Relaxed structures: Pca21 CoAsS(100) on P63/mmc MoSe2(0001)

3 cells of CoAsS(100) on 10 of MoSe2(0001), with [010] along [1-100]; the film is strained by +3.3% and −0.4% in the plane and −0.4% along its normal. The learned potential PET-MAD placed the film on the substrate, for up to three pairs of terminations. DFT then relaxed up to 6 Å on each side of the interface, with the rest of the substrate held and the rest of the film rigid, and the same atoms of each slab alone.

The interface (48 As, 48 Co, 40 Mo, 48 S and 80 Se atoms), relaxed in r2SCAN+rVV10:
264
Lattice="0 5.733 0 -16.5498 0 0 0 0 60.48" pbc="T T F"
Se -14.89 0.955 7.029
Se -11.58 0.955 7.029
Se -8.27 0.955 7.029
Se -4.96 0.955 7.029
Se -1.65 0.955 7.029
Se -16.545 3.822 7.029
Se -13.235 3.822 7.029
Se -9.925 3.822 7.029
Se -6.615 3.822 7.029
Se -3.305 3.822 7.029
Mo -16.547 1.91 8.684
Mo -13.237 1.91 8.684
Mo -9.927 1.91 8.684
Mo -6.617 1.91 8.684
Mo -3.307 1.91 8.684
Mo -14.892 4.777 8.684
Mo -11.582 4.777 8.684
Mo -8.272 4.777 8.684
Mo -4.962 4.777 8.684
Mo -1.652 4.777 8.684
Se -14.892 0.954 10.333
Se -11.582 0.954 10.333
Se -8.273 0.954 10.333
Se -4.963 0.954 10.333
Se -1.653 0.954 10.333
Se -16.547 3.821 10.333
Se -13.237 3.821 10.333
Se -9.928 3.821 10.333
Se -6.617 3.821 10.333
Se -3.308 3.821 10.333
Se -13.24 1.911 13.618
Se -9.93 1.911 13.618
Se -6.62 1.911 13.618
Se -3.31 1.911 13.618
Se 0 1.911 13.618
Se -14.895 4.777 13.618
Se -11.585 4.777 13.618
Se -8.275 4.777 13.618
Se -4.965 4.777 13.618
Se -1.655 4.777 13.618
Mo -14.895 0.956 15.277
Mo -11.585 0.956 15.277
Mo -8.275 0.956 15.277
Mo -4.965 0.956 15.277
Mo -1.655 0.956 15.277
Mo -13.24 3.822 15.277
Mo -9.93 3.822 15.277
Mo -6.62 3.822 15.277
Mo -3.31 3.822 15.277
Mo 0 3.822 15.277
Se -13.24 1.911 16.936
Se -9.93 1.911 16.936
Se -6.62 1.911 16.936
Se -3.31 1.911 16.936
Se 0 1.911 16.936
Se -14.895 4.777 16.936
Se -11.585 4.777 16.936
Se -8.275 4.777 16.936
Se -4.965 4.777 16.936
Se -1.655 4.777 16.936
Se -14.895 0.956 20.181
Se -11.585 0.956 20.181
Se -8.275 0.956 20.181
Se -4.965 0.956 20.181
Se -1.655 0.956 20.181
Se -13.24 3.822 20.181
Se -9.93 3.822 20.181
Se -6.62 3.822 20.181
Se -3.31 3.822 20.181
Se 0 3.822 20.181
Mo -13.24 1.911 21.84
Mo -9.93 1.911 21.84
Mo -6.62 1.911 21.84
Mo -3.31 1.911 21.84
Mo 0 1.911 21.84
Mo -14.895 4.777 21.84
Mo -11.585 4.777 21.84
Mo -8.275 4.777 21.84
Mo -4.965 4.777 21.84
Mo -1.655 4.777 21.84
Se -14.895 0.956 23.499
Se -11.585 0.956 23.499
Se -8.275 0.956 23.499
Se -4.965 0.956 23.499
Se -1.655 0.956 23.499
Se -13.24 3.822 23.499
Se -9.93 3.822 23.499
Se -6.62 3.822 23.499
Se -3.31 3.822 23.499
Se 0 3.822 23.499
Se -13.238 1.918 26.717
Se -9.942 1.918 26.727
Se -6.629 1.921 26.712
Se -3.315 1.918 26.718
Se -0.008 1.926 26.716
Se -14.899 4.79 26.712
Se -11.588 4.785 26.726
Se -8.292 4.785 26.716
Se -4.968 4.792 26.713
Se -1.661 4.786 26.718
Mo -14.896 0.969 28.365
Mo -11.595 0.96 28.387
Mo -8.28 0.959 28.37
Mo -4.973 0.97 28.374
Mo -1.662 0.959 28.374
Mo -13.248 3.829 28.369
Mo -9.935 3.828 28.387
Mo -6.631 3.838 28.361
Mo -3.315 3.827 28.372
Mo -0.004 3.841 28.375
Se -13.252 1.925 30.045
Se -9.928 1.906 30.028
Se -6.635 1.936 30.018
Se -3.311 1.915 30.041
Se -0.005 1.923 30.003
Se -14.892 4.801 30.024
Se -11.603 4.774 30.036
Se -8.275 4.789 30.047
Se -4.976 4.789 30.006
Se -1.665 4.783 30.047
As -11.416 0.498 33.026
As -5.901 0.472 33.043
As -0.413 0.468 33.023
S -15.676 3.294 33.043
S -10.151 3.328 33.045
S -4.622 3.294 33.045
Co -1.102 2.55 33.705
Co -12.13 2.569 33.69
Co -6.61 2.556 33.696
Co -15.005 5.276 33.753
Co -9.482 5.288 33.765
Co -3.963 5.271 33.776
S -12.857 4.684 34.082
S -7.338 4.678 34.102
S -1.823 4.668 34.112
As -14.292 1.823 34.172
As -8.773 1.832 34.172
As -3.258 1.813 34.189
As -11.522 1.769 35.706
As -6.008 1.764 35.715
As -0.489 1.76 35.716
S -15.6 4.662 35.723
S -10.086 4.667 35.727
S -4.57 4.657 35.735
Co -12.189 5.304 36.303
Co -6.674 5.299 36.309
Co -1.155 5.297 36.308
Co -14.937 2.525 36.366
Co -9.421 2.53 36.366
Co -3.905 2.524 36.372
As -14.293 0.315 36.998
As -8.777 0.317 37
As -3.26 0.311 37.003
S -12.854 3.169 36.977
S -7.338 3.168 36.981
S -1.82 3.163 36.983
As -11.552 0.296 38.45
As -6.036 0.296 38.45
As -0.519 0.296 38.45
S -15.617 3.161 38.46
S -10.1 3.161 38.46
S -4.583 3.161 38.46
Co -12.194 2.518 39.073
Co -6.678 2.518 39.073
Co -1.161 2.518 39.073
Co -14.954 5.293 39.135
Co -9.438 5.293 39.135
Co -3.921 5.293 39.135
S -12.857 4.652 39.749
S -7.34 4.652 39.749
S -1.824 4.652 39.749
As -14.311 1.785 39.759
As -8.794 1.785 39.759
As -3.278 1.785 39.759
As -11.552 1.784 41.211
As -6.035 1.784 41.211
As -0.518 1.784 41.211
S -15.615 4.651 41.221
S -10.098 4.651 41.221
S -4.582 4.651 41.221
Co -12.197 5.293 41.835
Co -6.681 5.293 41.835
Co -1.164 5.293 41.835
Co -14.952 2.519 41.896
Co -9.435 2.519 41.896
Co -3.918 2.519 41.896
As -14.311 0.296 42.52
As -8.794 0.296 42.52
As -3.278 0.296 42.52
S -12.858 3.16 42.509
S -7.342 3.16 42.509
S -1.825 3.16 42.509
As -11.552 0.296 43.972
As -6.036 0.296 43.972
As -0.519 0.296 43.972
S -15.617 3.161 43.982
S -10.1 3.161 43.982
S -4.583 3.161 43.982
Co -12.194 2.518 44.595
Co -6.678 2.518 44.595
Co -1.161 2.518 44.595
Co -14.954 5.293 44.657
Co -9.438 5.293 44.657
Co -3.921 5.293 44.657
As -14.311 1.785 45.281
As -8.794 1.785 45.281
As -3.278 1.785 45.281
S -12.857 4.652 45.271
S -7.34 4.652 45.271
S -1.824 4.652 45.271
As -11.552 1.784 46.733
As -6.035 1.784 46.733
As -0.518 1.784 46.733
S -15.615 4.651 46.742
S -10.098 4.651 46.742
S -4.582 4.651 46.742
Co -14.952 2.519 47.418
Co -9.435 2.519 47.418
Co -3.918 2.519 47.418
Co -12.197 5.293 47.357
Co -6.681 5.293 47.357
Co -1.164 5.293 47.357
As -14.311 0.296 48.041
As -8.794 0.296 48.041
As -3.278 0.296 48.041
S -12.858 3.16 48.031
S -7.342 3.16 48.031
S -1.825 3.16 48.031
As -11.534 0.313 49.489
As -6.018 0.313 49.489
As -0.501 0.313 49.489
S -15.625 3.173 49.507
S -10.108 3.173 49.507
S -4.592 3.173 49.507
Co -12.192 2.527 50.096
Co -6.676 2.527 50.096
Co -1.159 2.527 50.096
Co -14.947 5.29 50.167
Co -9.431 5.29 50.167
Co -3.914 5.29 50.167
S -12.855 4.647 50.74
S -7.338 4.647 50.74
S -1.822 4.647 50.74
As -14.291 1.76 50.757
As -8.774 1.76 50.757
As -3.258 1.76 50.757
As -11.549 1.788 52.309
As -6.032 1.788 52.309
As -0.516 1.788 52.309
S -15.619 4.646 52.37
S -10.103 4.646 52.37
S -4.586 4.646 52.37
Co -12.242 5.246 52.723
Co -6.725 5.246 52.723
Co -1.209 5.246 52.723
Co -14.892 2.519 52.797
Co -9.375 2.519 52.797
Co -3.859 2.519 52.797
As -14.214 0.43 53.422
As -8.698 0.43 53.422
As -3.181 0.43 53.422
S -12.894 3.239 53.501
S -7.377 3.239 53.501
S -1.861 3.239 53.501

The strained slab of Pca21 CoAsS(100) alone (48 As, 48 Co and 48 S atoms), relaxed in r2SCAN+rVV10:
144
Lattice="0 5.733 0 -16.5498 0 0 0 0 33.6" pbc="T T F"
As -11.43 0.5 6.558
As -5.913 0.5 6.558
As -0.397 0.5 6.558
S -15.648 3.32 6.569
S -10.131 3.32 6.569
S -4.614 3.32 6.569
Co -12.117 2.575 7.255
Co -6.601 2.575 7.255
Co -1.084 2.575 7.255
Co -14.993 5.299 7.314
Co -9.476 5.299 7.314
Co -3.96 5.299 7.314
As -14.286 1.848 7.736
As -8.77 1.848 7.736
As -3.253 1.848 7.736
S -12.838 4.704 7.666
S -7.322 4.704 7.666
S -1.805 4.704 7.666
As -11.516 1.785 9.267
As -6 1.785 9.267
As -0.483 1.785 9.267
S -15.593 4.683 9.279
S -10.076 4.683 9.279
S -4.559 4.683 9.279
Co -14.93 2.549 9.924
Co -9.414 2.549 9.924
Co -3.897 2.549 9.924
Co -12.181 5.321 9.864
Co -6.664 5.321 9.864
Co -1.148 5.321 9.864
S -12.845 3.188 10.538
S -7.328 3.188 10.538
S -1.811 3.188 10.538
As -14.285 0.335 10.556
As -8.768 0.335 10.556
As -3.252 0.335 10.556
As -11.543 0.32 12.008
As -6.026 0.32 12.008
As -0.51 0.32 12.008
S -15.607 3.184 12.017
S -10.091 3.184 12.017
S -4.574 3.184 12.017
Co -12.185 2.542 12.63
Co -6.668 2.542 12.63
Co -1.152 2.542 12.63
Co -14.945 5.317 12.692
Co -9.428 5.317 12.692
Co -3.912 5.317 12.692
As -14.302 1.808 13.317
As -8.785 1.808 13.317
As -3.269 1.808 13.317
S -12.848 4.676 13.306
S -7.331 4.676 13.306
S -1.815 4.676 13.306
As -11.542 1.808 14.768
As -6.026 1.808 14.768
As -0.509 1.808 14.768
S -15.605 4.675 14.778
S -10.089 4.675 14.778
S -4.572 4.675 14.778
Co -12.188 5.316 15.392
Co -6.671 5.316 15.392
Co -1.155 5.316 15.392
Co -14.942 2.543 15.453
Co -9.426 2.543 15.453
Co -3.909 2.543 15.453
As -14.302 0.32 16.077
As -8.785 0.32 16.077
As -3.269 0.32 16.077
S -12.849 3.183 16.067
S -7.333 3.183 16.067
S -1.816 3.183 16.067
As -11.543 0.32 17.529
As -6.026 0.32 17.529
As -0.51 0.32 17.529
S -15.607 3.184 17.539
S -10.091 3.184 17.539
S -4.574 3.184 17.539
Co -12.185 2.542 18.152
Co -6.668 2.542 18.152
Co -1.152 2.542 18.152
Co -14.945 5.317 18.214
Co -9.428 5.317 18.214
Co -3.912 5.317 18.214
As -14.302 1.808 18.839
As -8.785 1.808 18.839
As -3.269 1.808 18.839
S -12.848 4.676 18.828
S -7.331 4.676 18.828
S -1.815 4.676 18.828
As -11.542 1.808 20.29
As -6.026 1.808 20.29
As -0.509 1.808 20.29
S -15.605 4.675 20.3
S -10.089 4.675 20.3
S -4.572 4.675 20.3
Co -12.188 5.316 20.914
Co -6.671 5.316 20.914
Co -1.155 5.316 20.914
Co -14.942 2.543 20.975
Co -9.426 2.543 20.975
Co -3.909 2.543 20.975
As -14.302 0.32 21.599
As -8.785 0.32 21.599
As -3.269 0.32 21.599
S -12.849 3.183 21.588
S -7.333 3.183 21.588
S -1.816 3.183 21.588
As -11.525 0.337 23.046
As -6.008 0.337 23.046
As -0.492 0.337 23.046
S -15.616 3.197 23.064
S -10.099 3.197 23.064
S -4.582 3.197 23.064
Co -12.183 2.551 23.653
Co -6.666 2.551 23.653
Co -1.15 2.551 23.653
Co -14.938 5.314 23.724
Co -9.421 5.314 23.724
Co -3.905 5.314 23.724
As -14.282 1.784 24.314
As -8.765 1.784 24.314
As -3.248 1.784 24.314
S -12.846 4.67 24.297
S -7.329 4.67 24.297
S -1.813 4.67 24.297
As -11.54 1.812 25.866
As -6.023 1.812 25.866
As -0.506 1.812 25.866
S -15.61 4.67 25.927
S -10.094 4.67 25.927
S -4.577 4.67 25.927
Co -12.233 5.27 26.28
Co -6.716 5.27 26.28
Co -1.2 5.27 26.28
Co -14.883 2.543 26.355
Co -9.366 2.543 26.355
Co -3.85 2.543 26.355
As -14.205 0.454 26.979
As -8.688 0.454 26.979
As -3.172 0.454 26.979
S -12.885 3.263 27.058
S -7.368 3.263 27.058
S -1.852 3.263 27.058
